Relaxed surfaces of SrSb2Nb2O9 (I4/mmm)

Miller indices refer to the conventional cell with roughly a = 3.9 Å, c = 24.1 Å. A slab's termination, or an adsorbate's site, needn't be the most stable one. Unless it was free, the lattice is the bulk crystal's, which may come from another functional.

A (105) slab (16 Nb, 72 O, 16 Sb and 8 Sr atoms), relaxed in r2SCAN with the first 42 atoms held:
112
Lattice="7.7654 0 0 -1.9413 15.4693 0 0 0 27.4927" pbc="T T F"
O 1.941 8.43 11.922
O 5.824 8.43 11.922
Nb 0 8.611 12.068
Nb 3.883 8.611 12.068
Sr 1.941 5.724 12.235
Sr 5.824 5.724 12.235
Sb 0 14.943 12.184
Sb 3.883 14.943 12.184
Sb 1.941 11.975 12.285
Sb 5.824 11.975 12.285
Nb 0 2.838 12.402
Nb 3.883 2.838 12.402
O 1.941 3.018 12.547
O 5.824 3.018 12.547
O 0 12.85 12.991
O 3.883 12.85 12.991
O 0 10.077 13.249
O 3.883 10.077 13.249
O 0 7.212 13.434
O 3.883 7.212 13.434
O 0 4.506 13.746
O 3.883 4.506 13.746
O 0 1.8 14.059
O 3.883 1.8 14.059
O 1.941 14.404 14.243
O 5.824 14.404 14.243
O 1.941 11.631 14.502
O 5.824 11.631 14.502
O 1.941 5.994 14.945
O 5.824 5.994 14.945
Nb 0 6.174 15.091
Nb 3.883 6.174 15.091
Sb 0 12.506 15.207
Sb 3.883 12.506 15.207
Sr 1.941 3.288 15.258
Sr 5.824 3.288 15.258
Sb 1.941 9.538 15.309
Sb 5.824 9.538 15.309
Nb 0 0.401 15.425
Nb 3.883 0.401 15.425
O 1.941 0.582 15.571
O 5.824 0.582 15.571
O 0.047 9.364 7.678
O -0.021 6.423 7.951
O 3.863 6.662 8.098
O 3.533 0.47 8.336
O 0.175 12.77 8.302
O 0.106 0.52 8.373
O -0.031 3.403 8.474
O 2.188 10.846 8.465
O 5.672 10.906 8.46
O 3.833 3.511 8.588
Nb -0.053 10.851 8.651
Sr 1.825 7.899 8.904
Sr 5.905 7.867 8.905
Sb 4.77 1.847 9.133
Sb 1.561 14.085 9.06
Sb 1.113 1.971 9.224
Nb -0.048 5.152 9.235
Nb 3.893 10.967 9.198
Sb 5.653 14.307 9.31
Nb 3.835 5.321 9.364
O 1.885 5.395 9.596
O 5.827 5.405 9.598
O 3.92 9.374 10.125
O -0.092 14.671 10.15
O 4.012 15.052 10.206
O 0.017 10.196 10.381
O 3.863 12.176 10.516
O -0.012 7.236 10.565
O 3.865 6.845 10.788
O 0.184 1.504 11.017
O 3.956 1.479 10.999
O 3.893 4.239 11.149
O 0.004 4.312 11.145
O 1.916 13.984 11.64
O 5.832 13.978 11.646
O 3.874 10.503 15.847
O 0.025 10.497 15.853
O 3.879 4.7 16.347
O -0.01 4.773 16.344
O -0.073 7.533 16.494
O 3.698 7.508 16.476
O 0.018 2.167 16.704
O 3.895 1.776 16.928
O 5.843 12.305 16.977
O 1.924 14.285 17.111
O 5.695 9.429 17.287
O 2.033 9.81 17.343
O 5.787 15.107 17.367
O 1.998 3.616 17.896
O 5.821 3.607 17.895
Nb 0.048 3.691 18.128
Sb 4.054 10.174 18.183
Nb 3.931 3.859 18.257
Sb 2.77 7.04 18.269
Nb 5.814 13.515 18.295
Sb -0.887 7.165 18.36
Sb 0.381 10.396 18.433
Sr 2.058 1.113 18.589
Sr 5.743 1.145 18.587
Nb 1.994 13.63 18.842
O 0.05 5.501 18.905
O 3.914 5.609 19.019
O -0.246 13.635 19.028
O 4.035 13.576 19.033
O 3.777 8.492 19.12
O 0.35 8.542 19.157
O 1.766 11.711 19.19
O 0.02 2.349 19.395
O 3.904 2.589 19.542
O 1.894 15.117 19.815

A (105) slab (8 Nb, 36 O, 8 Sb and 4 Sr atoms), relaxed in r2SCAN with the first 25 atoms held:
56
Lattice="3.8827 0 0 -1.9413 15.4693 0 0 0 29.7062" pbc="T T F"
Sb 1.941 7.102 11.973
Nb 1.941 13.434 12.089
O 0 13.615 12.235
O 0 7.977 12.678
O 0 5.204 12.937
O 0 2.339 13.121
O 1.941 15.103 13.434
O 1.941 12.397 13.746
O 1.941 9.532 13.931
O 1.941 6.759 14.189
O 1.941 1.121 14.633
Nb 0 1.302 14.778
Sb 0 7.634 14.895
Sr 0 13.884 14.945
Sb 1.941 4.666 14.996
Nb 1.941 10.998 15.112
O 0 11.179 15.258
O 0 5.541 15.701
O 0 2.768 15.96
O 1.941 15.372 16.144
O 1.941 12.666 16.457
O 1.941 9.96 16.77
O 1.941 7.095 16.954
O 1.941 4.322 17.213
O 0 14.154 17.656
O 0 1.629 7.757
O 1.941 13.811 8.448
Sb 1.941 11.871 8.755
Sr 1.941 3.002 8.937
Nb 0 0.3 9.006
O 1.941 0.372 9.256
O 0 10.808 9.405
O 0 4.577 9.939
O 0 1.907 10.39
O 1.941 11.939 10.799
O 1.941 14.806 10.866
O 1.941 8.991 11.038
Sb 0 10.186 11.299
O 1.941 3.476 11.577
Nb 0 3.801 11.603
Sr 1.941 0.847 11.893
Sb 1.941 2.333 17.724
Sb 0 5.593 17.693
Nb 1.941 14.34 17.738
Sr 0 11.576 17.998
Nb 1.941 8.733 18.15
O 0 8.297 18.401
O 0 2.968 18.639
O 0 0.224 19.074
O 1.941 12.818 19.156
O 1.941 9.98 19.481
O 1.941 2.077 19.801
Sb 0 1.744 20.35
O 0 11.443 20.796
Nb 1.941 11.933 20.842
O 1.941 13.109 22.082

A (101) slab (12 Nb, 54 O, 12 Sb and 6 Sr atoms), relaxed in r2SCAN with the first 30 atoms held:
84
Lattice="7.7654 0 0 -1.9413 12.2004 0 0 0 26.8997" pbc="T T F"
O 0 9.078 11.533
O 3.883 9.078 11.533
Sr 1.941 10.965 11.837
Sr 5.824 10.965 11.837
O 1.941 0.651 12.141
O 5.824 0.651 12.141
Sb 0 3.601 12.617
Sb 3.883 3.601 12.617
O 1.941 4.71 12.796
O 5.824 4.71 12.796
O 0 6.681 13.113
O 3.883 6.681 13.113
Nb 0 8.54 13.413
Nb 3.883 8.54 13.413
O 1.941 8.77 13.45
O 5.824 8.77 13.45
O 0 10.656 13.754
O 3.883 10.656 13.754
O 0 0.342 14.058
O 3.883 0.342 14.058
Nb 1.941 0.571 14.095
Nb 5.824 0.571 14.095
O 1.941 2.43 14.394
O 5.824 2.43 14.394
O 0 4.401 14.712
O 3.883 4.401 14.712
Sb 1.941 5.511 14.891
Sb 5.824 5.511 14.891
O 0 8.461 15.366
O 3.883 8.461 15.366
O 0.008 9.94 7.605
Sr -1.838 11.647 8.001
Sr 1.873 11.609 8.058
O 5.859 0.917 8.198
O 1.967 0.962 8.256
Sb -0.536 4.157 9.078
Sb 3.275 4.186 9.115
O 5.752 5.383 9.094
O 1.837 5.457 9.101
O 2.083 9.284 9.124
O 5.744 9.393 9.2
Nb -0.038 9.247 9.326
O 0.078 7.359 9.518
O 4.021 7.229 9.63
Nb 3.865 9.08 9.698
O 3.88 11.118 9.823
O 0.144 11.132 9.978
Nb 5.838 1.039 10.071
Nb 1.948 1.078 10.142
O 0.051 0.705 10.167
O 3.926 0.849 10.182
O 6.142 2.911 10.224
O 2.116 2.969 10.252
Sb 1.338 6.469 10.845
O 3.928 4.845 10.901
O -0.007 4.92 10.885
Sb 5.371 6.293 10.918
Sr 2.037 10.234 15.565
Sr 5.719 10.25 15.567
O -0.011 12.044 16.063
O 3.835 12.117 16.056
O 1.943 4.347 16.713
O 5.935 4.262 16.691
Sb 3.397 2.838 16.841
Sb 7.316 2.772 16.883
O 4.288 6.231 17.078
Nb 0.031 8.221 17.248
O 1.995 8.125 17.331
O 5.947 8.348 17.413
Nb 3.907 8.094 17.695
O 3.963 10.128 17.714
O 0.055 6.353 17.766
O 0.232 10.053 17.813
Nb 3.821 12.043 17.92
Nb -0.029 12.056 17.903
O 2.095 1.745 17.963
O 6 1.744 18.006
O -1.845 11.948 18.33
Sb 5.268 5.175 18.428
O 2.011 12.02 18.392
O 3.83 3.829 18.505
O 0.022 3.724 18.585
Sb 1.39 5.09 18.563
O 3.947 7.638 19.375

A (103) slab (12 Nb, 54 O, 12 Sb and 6 Sr atoms), relaxed in r2SCAN with the first 30 atoms held:
84
Lattice="7.7654 0 0 -1.9413 13.3791 0 0 0 25.8865" pbc="T T F"
O 0 9.154 11.196
O 3.883 9.154 11.196
Sb 0 1.03 11.58
Sb 3.883 1.03 11.58
O 1.941 10.874 12.027
O 5.824 10.874 12.027
O 1.941 2.042 12.069
O 5.824 2.042 12.069
O 0 6.588 12.112
O 3.883 6.588 12.112
Nb 0 11.083 12.128
Nb 3.883 11.083 12.128
O 0 3.839 12.939
O 3.883 3.839 12.939
Sr 1.941 8.309 12.943
Sr 5.824 8.309 12.943
O 0 12.778 12.948
O 3.883 12.778 12.948
O 0 1.196 13.817
O 3.883 1.196 13.817
Nb 0 5.534 13.758
Nb 3.883 5.534 13.758
O 0 10.029 13.775
O 3.883 10.029 13.775
O 1.941 5.743 13.859
O 5.824 5.743 13.859
Sb 1.941 2.208 14.306
Sb 5.824 2.208 14.306
O 0 7.463 14.691
O 3.883 7.463 14.691
O 6.53 0.151 7.455
O -1.138 11.494 7.643
O 1.821 11.819 7.684
Sb 0.38 2.67 8.207
O 1.518 0.969 8.287
Nb 0.089 12.521 8.344
Sb 3.979 2.802 8.36
Nb 3.37 12.764 8.434
O 1.981 3.762 8.719
O 0.015 8.391 8.667
O 3.892 8.403 8.669
O 4.246 0.788 9.014
O 5.82 3.247 8.96
Sr 5.84 9.842 9.422
O -0.378 5.47 9.526
O 4.286 5.451 9.533
Sr 1.95 9.747 9.472
O 3.93 11.73 9.916
Nb -0.004 7.285 10.117
Nb 3.91 7.286 10.122
O 0.085 11.838 10.071
O 0.308 2.632 10.239
O 1.951 7.303 10.317
O 3.594 2.773 10.365
O 5.829 7.494 10.448
Sb 5.86 4.574 10.487
Sb 1.937 3.893 10.878
Sb 1.945 12.724 15.009
O 5.819 9.123 15.438
Sb 5.788 12.043 15.4
O 2.23 0.465 15.521
O 5.516 0.606 15.647
O 1.932 9.314 15.569
O 3.798 4.779 15.816
Nb -0.028 9.331 15.765
Nb 3.886 9.332 15.769
O -0.047 4.887 15.97
Sr 1.933 6.87 16.414
O 4.26 11.147 16.361
O -0.403 11.166 16.353
Sr 5.808 6.775 16.465
O 1.578 2.45 16.873
O -1.937 13.37 16.927
O -0.01 8.214 17.218
O 3.868 8.226 17.22
O 1.902 12.855 17.167
Sb 1.845 0.436 17.527
Nb 0.513 3.853 17.452
Nb 3.794 4.096 17.543
O 4.306 2.269 17.6
Sb 5.444 0.568 17.68
O 2.062 4.798 18.202
O 5.021 5.124 18.243
O 7.059 3.087 18.431

A (310) slab (18 Nb, 81 O, 18 Sb and 9 Sr atoms), relaxed in r2SCAN with the first 48 atoms held:
126
Lattice="12.2782 0 0 6.1391 12.0449 0 0 0 26.4504" pbc="T T F"
O 5.525 1.911 11.383
O 11.664 1.911 11.383
O 5.525 6.022 11.383
O 11.664 6.022 11.383
O 5.525 10.134 11.383
O 11.664 10.134 11.383
O 3.683 0 11.997
Sr 9.823 0 11.997
Nb 3.683 2.143 11.997
O 3.683 4.026 11.997
Sb 9.823 4.899 11.997
Sb 3.683 7.146 11.997
O 9.823 8.019 11.997
Nb 9.823 9.902 11.997
O 1.842 1.911 12.611
O 7.981 1.911 12.611
O 7.981 6.022 12.611
O 14.12 6.022 12.611
O 7.981 10.134 12.611
O 14.12 10.134 12.611
O 0 0 13.225
Sr 6.139 0 13.225
Nb 12.278 2.143 13.225
O 12.278 4.026 13.225
Sb 6.139 4.899 13.225
Sb 12.278 7.146 13.225
O 6.139 8.019 13.225
Nb 6.139 9.902 13.225
O 4.297 1.911 13.839
O 10.436 1.911 13.839
O 4.297 6.022 13.839
O 10.436 6.022 13.839
O 10.436 10.134 13.839
O 16.576 10.134 13.839
Sr 2.456 0 14.453
O 8.595 0 14.453
Nb 8.595 2.143 14.453
O 8.595 4.026 14.453
Sb 14.734 4.899 14.453
Sb 8.595 7.146 14.453
O 14.734 8.019 14.453
Nb 14.734 9.902 14.453
O 6.753 1.911 15.067
O 12.892 1.911 15.067
O 6.753 6.022 15.067
O 12.892 6.022 15.067
O 6.753 10.134 15.067
O 12.892 10.134 15.067
O 3.287 1.504 7.276
O 9.618 10.361 7.32
O 4.517 6.329 7.85
O 16.312 9.673 7.772
O 8.939 7.608 8.239
Sr 14.678 11.744 8.175
Sb 15.565 7.763 8.349
O 12.601 2.039 8.423
Nb 2.243 2.342 8.414
Nb 8.618 9.361 8.4
O 2.603 4.139 8.62
O 6.747 9.826 8.634
O 6.681 1.429 8.826
Sb 8.552 4.911 8.832
O 12.87 10.373 8.903
Sr 10.835 11.904 8.913
O 12.942 5.958 9.058
O 6.858 6.026 9.244
Sb 4.956 5.131 9.354
Nb 17.289 10.069 9.407
O 17.403 11.98 9.397
O 10.567 3.863 9.471
Nb 11.05 2.108 9.617
O 9.275 1.505 9.701
Sb 11.719 7.276 9.791
O 4.566 8.149 9.833
O 2.897 1.646 10.032
O 9.181 10.178 10.046
O 15.331 10.342 10.123
O 7.786 3.729 10.257
O 3.187 6.052 10.273
Sb 13.842 4.847 10.432
O 9.15 6.014 10.378
Nb 7.229 1.874 10.518
Nb 13.473 10.046 10.647
O 13.305 8.085 10.729
O 7.425 0.006 10.949
Sb 7.354 7.166 10.909
Sr 7.418 11.948 10.951
Sr 10.999 0.097 15.499
Sb 11.064 4.879 15.541
O 10.992 12.039 15.501
O 5.112 3.96 15.721
Nb 4.944 1.999 15.804
Nb 11.188 10.171 15.932
Sb 4.576 7.198 16.018
O 9.267 6.031 16.072
O 15.23 5.993 16.177
O 10.631 8.316 16.193
O 3.086 1.703 16.327
O 9.237 1.866 16.404
O 15.521 10.399 16.418
O 13.852 3.896 16.618
Sb 6.698 4.769 16.66
O 9.143 10.54 16.749
Nb 7.367 9.937 16.833
Nb 1.128 1.976 17.043
O 7.85 8.181 16.98
O 1.014 0.065 17.054
Sb 13.461 6.914 17.096
O 11.559 6.019 17.207
O 5.475 6.087 17.392
Sr 7.582 0.141 17.537
O 5.547 1.672 17.547
Sb 9.866 7.134 17.618
O 11.736 10.616 17.624
O 11.67 2.219 17.816
O 15.814 7.906 17.831
Nb 16.174 9.703 18.037
O 5.816 10.006 18.027
Nb 9.799 2.684 18.051
Sb 2.852 4.282 18.101
O 9.478 4.437 18.211
Sr 3.739 0.301 18.276
O 13.9 5.716 18.601
O 2.105 2.372 18.679
O 8.8 1.684 19.13
O 15.13 10.541 19.174
